Relaxed structures from a DFT study of the gas-phase reaction Hf(N(CH3)2)3Cp + SiH3NHSiH3 → Hf(N(SiH3)2)(N(CH3)2)3 + CpH; second reactant: a molecular model of an imide bridge, surface modeled: silicon nitride

They can include metastable forms and fragments. Learned potentials proposed many of the starting structures.

A free molecule (6 C, 24 H, 1 Hf, 4 N and 2 Si atoms, singlet), relaxed in ωB97X-D3(BJ):
37
pbc="F F F"
Hf 0.034 0.124 0.117
C 0.446 -2.322 2.105
H 0.806 -2.219 3.147
H -0.186 -3.23 2.058
H 1.327 -2.489 1.465
N -0.277 -1.146 1.671
C -1.437 -0.851 2.495
H -1.155 -0.62 3.541
H -1.983 0.027 2.101
H -2.156 -1.692 2.513
C -0.307 2.611 2.028
H -0.251 1.807 2.778
H 0.489 3.343 2.267
H -1.279 3.128 2.157
N -0.151 2.075 0.691
C -0.188 3.102 -0.334
H -0.056 2.659 -1.336
H 0.622 3.846 -0.199
H -1.15 3.65 -0.341
C 2.943 0.732 -1.002
H 3.085 0.868 -2.092
H 2.735 1.719 -0.561
H 3.905 0.373 -0.585
N 1.86 -0.182 -0.714
C 2.051 -1.504 -1.281
H 2.17 -1.471 -2.382
H 1.176 -2.149 -1.072
H 2.938 -2.015 -0.859
Si -1.101 0.042 -2.955
H -0.694 -1.072 -3.859
H -2.311 0.676 -3.549
H -0.005 1.055 -2.974
N -1.344 -0.471 -1.342
Si -2.387 -1.788 -0.998
H -1.64 -3.049 -0.719
H -3.248 -1.512 0.183
H -3.282 -2.052 -2.163
